Relaxed surfaces of V4Ni12ZnCu3 (P4mm)

Miller indices refer to the conventional cell with roughly a = 3.5 Å, c = 36.1 Å. A slab's termination, or an adsorbate's site, needn't be the most stable one. Unless it was free, the lattice is the bulk crystal's, which may come from another functional.

A (001) slab (12 Cu, 48 Ni, 16 V and 4 Zn atoms), relaxed in r2SCAN with the first 56 atoms held:
80
Lattice="4.9644 0 0 0 4.9644 0 0 0 48.6006" pbc="T T F"
Ni 1.241 1.241 12.867
Ni 3.723 1.241 12.867
Ni 1.241 3.723 12.867
Ni 3.723 3.723 12.867
Ni 0 0 14.645
Ni 2.482 2.482 14.645
V 2.482 0 14.65
V 0 2.482 14.65
Ni 1.241 1.241 16.415
Ni 3.723 1.241 16.415
Ni 1.241 3.723 16.415
Ni 3.723 3.723 16.415
V 0 0 18.19
Ni 2.482 0 18.185
Ni 0 2.482 18.185
V 2.482 2.482 18.19
Ni 1.241 1.241 19.959
Ni 3.723 1.241 19.959
Ni 1.241 3.723 19.959
Ni 3.723 3.723 19.959
Ni 0 0 21.73
V 2.482 0 21.73
V 0 2.482 21.73
Ni 2.482 2.482 21.73
Ni 1.241 1.241 23.501
Ni 3.723 1.241 23.501
Ni 1.241 3.723 23.501
Ni 3.723 3.723 23.501
V 0 0 25.272
Ni 2.482 0 25.272
Ni 0 2.482 25.272
V 2.482 2.482 25.272
Ni 1.241 1.241 27.043
Ni 3.723 1.241 27.043
Ni 1.241 3.723 27.043
Ni 3.723 3.723 27.043
Ni 0 0 28.814
V 2.482 0 28.814
V 0 2.482 28.814
Ni 2.482 2.482 28.814
Ni 1.241 1.241 30.587
Ni 3.723 1.241 30.587
Ni 1.241 3.723 30.587
Ni 3.723 3.723 30.587
V 0 0 32.353
Ni 2.482 0 32.362
Ni 0 2.482 32.362
V 2.482 2.482 32.353
Ni 1.241 1.241 34.129
Ni 3.723 1.241 34.129
Ni 1.241 3.723 34.129
Ni 3.723 3.723 34.129
Ni 0 0 35.931
V 2.482 0 35.881
V 0 2.482 35.881
Ni 2.482 2.482 35.931
Zn 2.482 0 7.27
Zn 0 2.482 7.27
Cu 0 0 7.358
Cu 2.482 2.482 7.358
Cu 1.241 1.241 9.189
Cu 3.723 1.241 9.189
Cu 1.241 3.723 9.189
Cu 3.723 3.723 9.189
Ni 2.482 0 11.048
Ni 0 2.482 11.048
V 0 0 11.132
V 2.482 2.482 11.132
Ni 1.241 1.241 37.613
Ni 3.723 1.241 37.613
Ni 1.241 3.723 37.613
Ni 3.723 3.723 37.613
Zn 0 0 39.395
Zn 2.482 2.482 39.395
Cu 2.482 0 39.492
Cu 0 2.482 39.492
Cu 1.241 1.241 41.277
Cu 3.723 1.241 41.277
Cu 1.241 3.723 41.277
Cu 3.723 3.723 41.277

A (001) slab (12 Cu, 48 Ni, 16 V and 4 Zn atoms), relaxed in r2SCAN with the first 56 atoms held:
80
Lattice="4.9644 0 0 0 4.9644 0 0 0 48.5982" pbc="T T F"
Ni 2.482 0 12.909
Ni 0 2.482 12.909
V 0 0 13.01
V 2.482 2.482 13.01
Ni 1.241 1.241 14.738
Ni 3.723 1.241 14.738
Ni 1.241 3.723 14.738
Ni 3.723 3.723 14.738
Ni 0 0 16.516
V 2.482 0 16.522
V 0 2.482 16.522
Ni 2.482 2.482 16.516
Ni 1.241 1.241 18.287
Ni 3.723 1.241 18.287
Ni 1.241 3.723 18.287
Ni 3.723 3.723 18.287
V 0 0 20.062
Ni 2.482 0 20.057
Ni 0 2.482 20.057
V 2.482 2.482 20.062
Ni 1.241 1.241 21.83
Ni 3.723 1.241 21.83
Ni 1.241 3.723 21.83
Ni 3.723 3.723 21.83
Ni 0 0 23.602
V 2.482 0 23.602
V 0 2.482 23.602
Ni 2.482 2.482 23.602
Ni 1.241 1.241 25.373
Ni 3.723 1.241 25.373
Ni 1.241 3.723 25.373
Ni 3.723 3.723 25.373
V 0 0 27.144
Ni 2.482 0 27.144
Ni 0 2.482 27.144
V 2.482 2.482 27.144
Ni 1.241 1.241 28.915
Ni 3.723 1.241 28.915
Ni 1.241 3.723 28.915
Ni 3.723 3.723 28.915
Ni 0 0 30.685
V 2.482 0 30.686
V 0 2.482 30.686
Ni 2.482 2.482 30.685
Ni 1.241 1.241 32.459
Ni 3.723 1.241 32.459
Ni 1.241 3.723 32.459
Ni 3.723 3.723 32.459
V 0 0 34.225
Ni 2.482 0 34.233
Ni 0 2.482 34.233
V 2.482 2.482 34.225
Ni 1.241 1.241 36.001
Ni 3.723 1.241 36.001
Ni 1.241 3.723 36.001
Ni 3.723 3.723 36.001
Cu 1.241 1.241 7.357
Cu 3.723 1.241 7.357
Cu 1.241 3.723 7.357
Cu 3.723 3.723 7.357
Cu 0 0 9.144
Cu 2.482 2.482 9.144
Zn 2.482 0 9.197
Zn 0 2.482 9.197
Cu 1.241 1.241 11.064
Cu 3.723 1.241 11.064
Cu 1.241 3.723 11.064
Cu 3.723 3.723 11.064
V 2.482 0 37.746
V 0 2.482 37.746
Ni 0 0 37.814
Ni 2.482 2.482 37.814
Ni 1.241 1.241 39.496
Ni 3.723 1.241 39.496
Ni 1.241 3.723 39.496
Ni 3.723 3.723 39.496
Zn 0 0 41.27
Cu 2.482 0 41.274
Cu 0 2.482 41.274
Zn 2.482 2.482 41.27

A (001) slab (12 Cu, 48 Ni, 16 V and 4 Zn atoms), relaxed in RPBE with the first 64 atoms held:
80
Lattice="5.0678 0 0 0 5.0678 0 0 0 49.3238" pbc="T T F"
Ni 2.534 0 11.131
Ni 0 2.534 11.131
V 0 0 11.244
V 2.534 2.534 11.244
Ni 1.267 1.267 12.979
Ni 3.801 1.267 12.979
Ni 1.267 3.801 12.979
Ni 3.801 3.801 12.979
Ni 0 0 14.799
V 2.534 0 14.813
V 0 2.534 14.813
Ni 2.534 2.534 14.799
Ni 1.267 1.267 16.605
Ni 3.801 1.267 16.605
Ni 1.267 3.801 16.605
Ni 3.801 3.801 16.605
V 0 0 18.417
Ni 2.534 0 18.412
Ni 0 2.534 18.412
V 2.534 2.534 18.417
Ni 1.267 1.267 20.219
Ni 3.801 1.267 20.219
Ni 1.267 3.801 20.219
Ni 3.801 3.801 20.219
Ni 0 0 22.025
V 2.534 0 22.026
V 0 2.534 22.026
Ni 2.534 2.534 22.025
Ni 1.267 1.267 23.831
Ni 3.801 1.267 23.831
Ni 1.267 3.801 23.831
Ni 3.801 3.801 23.831
V 0 0 25.636
Ni 2.534 0 25.636
Ni 0 2.534 25.636
V 2.534 2.534 25.636
Ni 1.267 1.267 27.442
Ni 3.801 1.267 27.442
Ni 1.267 3.801 27.442
Ni 3.801 3.801 27.442
Ni 0 0 29.247
V 2.534 0 29.247
V 0 2.534 29.247
Ni 2.534 2.534 29.247
Ni 1.267 1.267 31.054
Ni 3.801 1.267 31.054
Ni 1.267 3.801 31.054
Ni 3.801 3.801 31.054
V 0 0 32.855
Ni 2.534 0 32.863
Ni 0 2.534 32.863
V 2.534 2.534 32.855
Ni 1.267 1.267 34.665
Ni 3.801 1.267 34.665
Ni 1.267 3.801 34.665
Ni 3.801 3.801 34.665
Ni 0 0 36.501
V 2.534 0 36.451
V 0 2.534 36.451
Ni 2.534 2.534 36.501
Ni 1.267 1.267 38.217
Ni 3.801 1.267 38.217
Ni 1.267 3.801 38.217
Ni 3.801 3.801 38.217
Zn 2.534 0 7.243
Zn 0 2.534 7.243
Cu 0 0 7.365
Cu 2.534 2.534 7.365
Cu 1.267 1.267 9.253
Cu 3.801 1.267 9.253
Cu 1.267 3.801 9.253
Cu 3.801 3.801 9.253
Zn 0 0 40.049
Zn 2.534 2.534 40.049
Cu 2.534 0 40.154
Cu 0 2.534 40.154
Cu 1.267 1.267 42.004
Cu 3.801 1.267 42.004
Cu 1.267 3.801 42.004
Cu 3.801 3.801 42.004

A (001) slab with H added as an adsorbate (12 Cu, 1 H, 48 Ni, 16 V and 4 Zn atoms), relaxed in RPBE with the first 72 atoms held:
81
Lattice="5.0678 0 0 0 5.0678 0 0 0 49.3238" pbc="T T F"
Zn 2.534 0 5.993
Zn 0 2.534 5.993
Cu 0 0 6.115
Cu 2.534 2.534 6.115
Cu 1.267 1.267 8.003
Cu 3.801 1.267 8.003
Cu 1.267 3.801 8.003
Cu 3.801 3.801 8.003
Ni 2.534 0 9.881
Ni 0 2.534 9.881
V 0 0 9.994
V 2.534 2.534 9.994
Ni 1.267 1.267 11.729
Ni 3.801 1.267 11.729
Ni 1.267 3.801 11.729
Ni 3.801 3.801 11.729
Ni 0 0 13.549
Ni 2.534 2.534 13.549
V 2.534 0 13.563
V 0 2.534 13.563
Ni 1.267 1.267 15.355
Ni 3.801 1.267 15.355
Ni 1.267 3.801 15.355
Ni 3.801 3.801 15.355
V 0 0 17.167
Ni 2.534 0 17.162
Ni 0 2.534 17.162
V 2.534 2.534 17.167
Ni 1.267 1.267 18.969
Ni 3.801 1.267 18.969
Ni 1.267 3.801 18.969
Ni 3.801 3.801 18.969
Ni 0 0 20.775
V 2.534 0 20.776
V 0 2.534 20.776
Ni 2.534 2.534 20.775
Ni 1.267 1.267 22.581
Ni 3.801 1.267 22.581
Ni 1.267 3.801 22.581
Ni 3.801 3.801 22.581
V 0 0 24.386
Ni 2.534 0 24.386
Ni 0 2.534 24.386
V 2.534 2.534 24.386
Ni 1.267 1.267 26.192
Ni 3.801 1.267 26.192
Ni 1.267 3.801 26.192
Ni 3.801 3.801 26.192
Ni 0 0 27.997
V 2.534 0 27.997
V 0 2.534 27.997
Ni 2.534 2.534 27.997
Ni 1.267 1.267 29.804
Ni 3.801 1.267 29.804
Ni 1.267 3.801 29.804
Ni 3.801 3.801 29.804
V 0 0 31.605
Ni 2.534 0 31.613
Ni 0 2.534 31.613
V 2.534 2.534 31.605
Ni 1.267 1.267 33.415
Ni 3.801 1.267 33.415
Ni 1.267 3.801 33.415
Ni 3.801 3.801 33.415
V 2.534 0 35.201
V 0 2.534 35.201
Ni 0 0 35.251
Ni 2.534 2.534 35.251
Ni 1.267 1.267 36.967
Ni 3.801 1.267 36.967
Ni 1.267 3.801 36.967
Ni 3.801 3.801 36.967
Zn 0 0 38.809
Cu 0 2.534 38.791
Zn 2.534 2.534 38.81
Cu 2.534 0 38.97
Cu 1.259 1.275 40.784
Cu 3.809 1.275 40.784
Cu 1.259 3.793 40.784
Cu 3.809 3.793 40.784
H 0 2.534 41.34

A (001) slab with S added as an adsorbate (12 Cu, 48 Ni, 1 S, 16 V and 4 Zn atoms), relaxed in RPBE with the first 72 atoms held:
81
Lattice="5.0678 0 0 0 5.0678 0 0 0 49.3238" pbc="T T F"
Zn 2.534 0 5.993
Zn 0 2.534 5.993
Cu 0 0 6.115
Cu 2.534 2.534 6.115
Cu 1.267 1.267 8.003
Cu 3.801 1.267 8.003
Cu 1.267 3.801 8.003
Cu 3.801 3.801 8.003
Ni 2.534 0 9.881
Ni 0 2.534 9.881
V 0 0 9.994
V 2.534 2.534 9.994
Ni 1.267 1.267 11.729
Ni 3.801 1.267 11.729
Ni 1.267 3.801 11.729
Ni 3.801 3.801 11.729
Ni 0 0 13.549
Ni 2.534 2.534 13.549
V 2.534 0 13.563
V 0 2.534 13.563
Ni 1.267 1.267 15.355
Ni 3.801 1.267 15.355
Ni 1.267 3.801 15.355
Ni 3.801 3.801 15.355
V 0 0 17.167
Ni 2.534 0 17.162
Ni 0 2.534 17.162
V 2.534 2.534 17.167
Ni 1.267 1.267 18.969
Ni 3.801 1.267 18.969
Ni 1.267 3.801 18.969
Ni 3.801 3.801 18.969
Ni 0 0 20.775
V 2.534 0 20.776
V 0 2.534 20.776
Ni 2.534 2.534 20.775
Ni 1.267 1.267 22.581
Ni 3.801 1.267 22.581
Ni 1.267 3.801 22.581
Ni 3.801 3.801 22.581
V 0 0 24.386
Ni 2.534 0 24.386
Ni 0 2.534 24.386
V 2.534 2.534 24.386
Ni 1.267 1.267 26.192
Ni 3.801 1.267 26.192
Ni 1.267 3.801 26.192
Ni 3.801 3.801 26.192
Ni 0 0 27.997
V 2.534 0 27.997
V 0 2.534 27.997
Ni 2.534 2.534 27.997
Ni 1.267 1.267 29.804
Ni 3.801 1.267 29.804
Ni 1.267 3.801 29.804
Ni 3.801 3.801 29.804
V 0 0 31.605
Ni 2.534 0 31.613
Ni 0 2.534 31.613
V 2.534 2.534 31.605
Ni 1.267 1.267 33.415
Ni 3.801 1.267 33.415
Ni 1.267 3.801 33.415
Ni 3.801 3.801 33.415
V 2.534 0 35.201
V 0 2.534 35.201
Ni 0 0 35.251
Ni 2.534 2.534 35.251
Ni 1.267 1.267 36.967
Ni 3.801 1.267 36.967
Ni 1.267 3.801 36.967
Ni 3.801 3.801 36.967
Cu 0 2.533 38.848
Zn 2.534 2.532 38.803
Zn 0 5.067 38.803
Cu 2.534 5.065 38.993
Cu 1.285 1.246 40.821
Cu 3.783 1.246 40.821
Cu 1.285 3.816 40.822
Cu 3.783 3.816 40.822
S 0 2.53 42.206
